Relaxed structures: P63/mmc Cr2AlC(0001) on Aea2 Si2CN4(100)

5 cells of Cr2AlC(0001) on 1 of Si2CN4(100), with [1-100] along [001]; the film is strained by −1.2% and −1.3% in the plane and +0.6% along its normal. The learned potential PET-MAD placed the film on the substrate, for up to three pairs of terminations. DFT then relaxed up to 6 Å on each side of the interface, with the rest of the substrate held and the rest of the film rigid, and the same atoms of each slab alone.

The strained slab of P63/mmc Cr2AlC(0001) alone (10 Al, 10 C and 20 Cr atoms), relaxed in r2SCAN+rVV10:
40
Lattice="4.8351 0 0 2.4176 6.9684 0 0 0 24" pbc="T T F"
Cr 4.116 0.456 6.7
Cr 1.698 1.85 6.7
Cr 4.116 3.243 6.7
Cr 1.698 4.637 6.7
Cr 4.116 6.031 6.7
C 0.895 0.455 7.722
C 3.312 1.849 7.722
C 5.73 3.243 7.722
C 3.312 4.636 7.722
C 5.73 6.03 7.722
Cr 2.507 0.454 8.827
Cr 4.924 1.847 8.827
Cr 2.507 3.241 8.827
Cr 4.924 4.635 8.827
Cr 2.507 6.028 8.827
Al 4.12 0.456 10.917
Al 1.703 1.849 10.917
Al 4.12 3.243 10.917
Al 1.703 4.637 10.917
Al 4.12 6.03 10.917
Cr 2.507 0.458 13.002
Cr 4.924 1.851 13.002
Cr 2.507 3.245 13.002
Cr 4.924 4.639 13.002
Cr 2.507 6.032 13.002
C 0.895 0.459 14.095
C 3.312 1.852 14.095
C 5.73 3.246 14.095
C 3.312 4.64 14.095
C 5.73 6.033 14.095
Cr 4.119 0.458 15.166
Cr 1.701 1.851 15.166
Cr 4.119 3.245 15.166
Cr 1.701 4.639 15.166
Cr 4.119 6.033 15.166
Al 2.513 0.46 17.35
Al 4.931 1.854 17.35
Al 2.513 3.248 17.35
Al 4.93 4.641 17.35
Al 2.513 6.035 17.35

The interface (10 Al, 17 C, 20 Cr, 28 N and 14 Si atoms), relaxed in r2SCAN+rVV10:
89
Lattice="4.8351 0 0 2.4176 6.9684 0 0 0 43.2" pbc="T T F"
N 4.102 2.68 6.582
N 1.886 0.836 7.007
C 4.548 6.603 7.038
Si 2.612 2.332 7.076
N 4.683 5.425 7.069
Si 4.814 3.79 7.598
N 1.663 3.497 7.874
N 4.098 3.741 9.213
Si 2.419 4.102 9.332
N 2.147 5.763 9.516
C 7.036 6.93 9.815
N 4.607 1.131 10.101
Si 4.84 2.788 10.441
N 1.672 3.189 10.6
N 4.098 3.167 11.951
Si 2.423 2.816 12.106
N 2.144 1.196 12.49
C 2.175 0 12.632
N 4.561 5.772 12.773
Si 4.841 4.153 13.157
N 1.681 3.801 13.312
N 4.098 3.801 14.675
Si 2.423 4.153 14.829
N 2.144 5.772 15.214
C 4.593 0 15.355
N 4.561 1.196 15.496
Si 4.841 2.816 15.881
N 1.681 3.167 16.035
N 4.098 3.167 17.398
Si 2.423 2.816 17.553
N 2.144 1.196 17.937
C 2.175 0 18.078
N 4.561 5.772 18.22
Si 4.841 4.153 18.604
N 1.681 3.801 18.758
N 4.086 3.795 20.11
Si 2.424 4.214 20.262
N 2.216 5.879 20.55
C 4.625 0.07 20.873
N 4.562 1.231 21.213
Si 4.822 2.905 21.392
N 1.666 3.278 21.506
N 4.065 3.462 22.848
N 4.863 6.175 22.89
Si 2.4 3.119 23.067
C 2.314 0.356 23.189
N 2.133 1.486 23.678
Si 4.856 4.668 23.852
N 1.628 4.119 24.184
Al 1.919 1.269 25.944
Al 1.891 4.098 26.045
Al 4.261 5.453 26.101
Al 6.797 6.955 26.084
Al 4.351 2.612 26.164
Cr 2.707 2.662 28.074
Cr 5.13 4.069 28.086
Cr 2.698 5.47 28.072
Cr 5.129 6.878 28.077
Cr 5.143 1.278 28.159
C 3.522 1.286 29.195
C 1.104 2.681 29.194
C 3.513 4.07 29.162
C 5.93 5.47 29.167
C 3.524 6.852 29.194
Cr 1.922 1.284 30.276
Cr 4.321 2.689 30.27
Cr 1.909 4.075 30.256
Cr 4.324 5.46 30.257
Cr 6.742 6.849 30.269
Al 5.131 1.286 32.351
Al 2.714 2.68 32.351
Al 5.131 4.074 32.351
Al 2.714 5.467 32.351
Al 5.131 6.861 32.351
Cr 1.909 1.29 34.455
Cr 4.326 2.684 34.455
Cr 1.909 4.078 34.455
Cr 4.326 5.471 34.455
Cr 6.744 6.865 34.455
C 3.517 1.29 35.565
C 1.1 2.683 35.565
C 3.518 4.077 35.565
C 5.935 5.471 35.565
C 3.518 6.864 35.565
Cr 5.129 1.288 36.6
Cr 2.711 2.681 36.6
Cr 5.129 4.075 36.6
Cr 2.711 5.469 36.6
Cr 5.129 6.862 36.6

The strained slab of P63/mmc Cr2AlC(0001) alone (10 Al, 10 C and 20 Cr atoms), relaxed in r2SCAN+rVV10:
40
Lattice="4.8351 0 0 2.4176 6.9684 0 0 0 24" pbc="T T F"
Al 1.894 1.307 6.76
Al 4.312 2.701 6.76
Al 1.894 4.094 6.76
Al 4.312 5.488 6.76
Al 6.73 6.882 6.76
Cr 5.114 1.299 8.845
Cr 2.696 2.692 8.845
Cr 5.114 4.086 8.845
Cr 2.696 5.48 8.845
Cr 5.114 6.873 8.845
C 3.502 1.298 9.931
C 1.085 2.692 9.931
C 3.502 4.086 9.931
C 5.92 5.48 9.931
C 3.503 6.873 9.931
Cr 1.892 1.298 11.017
Cr 4.309 2.692 11.017
Cr 1.892 4.086 11.017
Cr 4.309 5.479 11.017
Cr 6.727 6.873 11.017
Al 5.114 1.3 13.104
Al 2.697 2.693 13.104
Al 5.114 4.087 13.104
Al 2.697 5.481 13.104
Al 5.114 6.874 13.104
Cr 1.891 1.304 15.208
Cr 4.309 2.697 15.208
Cr 1.891 4.091 15.208
Cr 4.309 5.485 15.208
Cr 6.726 6.878 15.208
C 3.5 1.303 16.318
C 1.083 2.696 16.318
C 3.5 4.09 16.318
C 5.918 5.484 16.318
C 3.5 6.878 16.318
Cr 5.112 1.301 17.353
Cr 2.694 2.695 17.353
Cr 5.112 4.088 17.353
Cr 2.694 5.482 17.353
Cr 5.112 6.876 17.353
